Relaxed structures: CsSbO3

In CsSbO3, a fraction x of the Sb atoms was replaced by Nb. Every composition used one cell of 10 atoms with 2 of these sites, and the atoms and the lattice relaxed.

CsSbO3 (Pm-3m), relaxed in LDA (GPAW):
{"group": "Pm-3m", "cell": {"a": 4.079}, "sites": [["Cs", "1a", 0, 0, 0], ["O", "3c", 0, 0.5, 0.5], ["Sb", "1b", 0.5, 0.5, 0.5]]}

Cs2NbSbO6 (Fm-3m), unstable to distortion according to a learned potential, relaxed in PBEsol (VASP):
{"group": "Fm-3m", "cell": {"a": 8.205}, "sites": [["Cs", "8c", 0.25, 0.25, 0.25], ["Nb", "4a", 0, 0, 0], ["O", "24e", 0, 0, 0.2476], ["Sb", "4b", 0, 0, 0.5]]}

Cs2NbSbO6 (Fm-3m), unstable to distortion according to a learned potential, relaxed in LDA (GPAW):
{"group": "Fm-3m", "cell": {"a": 8.111}, "sites": [["Cs", "8c", 0.25, 0.25, 0.25], ["Nb", "4a", 0, 0, 0], ["O", "24e", 0, 0, 0.2478], ["Sb", "4b", 0, 0, 0.5]]}

CsNbO3 (Pm-3m), relaxed in r2SCAN (VASP):
{"group": "Pm-3m", "cell": {"a": 4.123}, "sites": [["Cs", "1a", 0, 0, 0], ["Nb", "1b", 0.5, 0.5, 0.5], ["O", "3c", 0, 0.5, 0.5]]}

CsNbO3 (Pm-3m), relaxed in PBEsol (VASP):
{"group": "Pm-3m", "cell": {"a": 4.099}, "sites": [["Cs", "1a", 0, 0, 0], ["Nb", "1b", 0.5, 0.5, 0.5], ["O", "3c", 0, 0.5, 0.5]]}
